Relaxed structures from a DFT study of the gas-phase reaction MoCl5 + Si(NH2)4 → Mo(NHSi(NH2)3)Cl4 + HCl; second reactant: a molecular model of an amino group, surface modeled: silicon nitride

They can include metastable forms and fragments. Learned potentials proposed many of the starting structures.

A free molecule (4 Cl, 7 H, 1 Mo, 4 N and 1 Si atoms, doublet), relaxed in ωB97X-D3(BJ):
17
pbc="F F F"
Mo 1.382 -1.028 0.975
Cl 2.659 0.762 1.763
Cl 0.785 -1.372 3.169
Cl 3.223 -2.168 0.392
Cl -0.001 -2.884 0.506
N 0.985 -0.212 -0.695
H 1.578 -0.39 -1.498
Si -0.588 0.526 -0.632
N -1.908 -0.309 -1.277
H -2.19 -0.162 -2.234
H -2.076 -1.26 -0.978
N -0.533 2.098 -1.242
H -1.358 2.646 -1.426
H 0.308 2.651 -1.199
N -0.58 0.279 1.12
H -1.333 -0.248 1.547
H -0.351 1.073 1.708

The reactants' complex (5 Cl, 8 H, 1 Mo, 4 N and 1 Si atoms, doublet), relaxed in ωB97X-D3(BJ):
19
pbc="F F F"
Mo -1.468 1.971 -0.052
Cl -0.157 3.551 0.991
Cl -2.086 1.108 1.983
Cl -2.372 0.088 -1.008
Cl -3.157 3.353 -0.376
Cl -0.342 2.303 -2.025
N 0.7 -0.991 -1.716
H 0.031 -0.462 -2.253
H 1.019 -1.809 -2.211
Si 0.647 -1.002 -0.017
N 0.383 0.743 0.388
H 0.499 0.856 1.393
H 1.126 1.285 -0.049
N -0.481 -1.795 0.978
H -1.425 -1.454 1.069
H -0.429 -2.795 1.093
N 2.165 -1.591 0.474
H 2.348 -1.9 1.414
H 3 -1.46 -0.073

A free molecule (4 Cl, 7 H, 1 Mo, 4 N and 1 Si atoms, doublet), relaxed in ωB97X-V:
17
pbc="F F F"
Mo 1.355 -1.008 0.985
Cl 2.616 0.811 1.758
Cl 0.784 -1.348 3.197
Cl 3.212 -2.13 0.37
Cl -0.019 -2.888 0.541
N 0.99 -0.229 -0.712
H 1.594 -0.429 -1.5
Si -0.573 0.512 -0.647
N -1.909 -0.301 -1.286
H -2.216 -0.128 -2.231
H -2.094 -1.254 -0.998
N -0.523 2.096 -1.225
H -1.348 2.649 -1.397
H 0.322 2.645 -1.193
N -0.546 0.242 1.109
H -1.305 -0.287 1.53
H -0.341 1.046 1.698
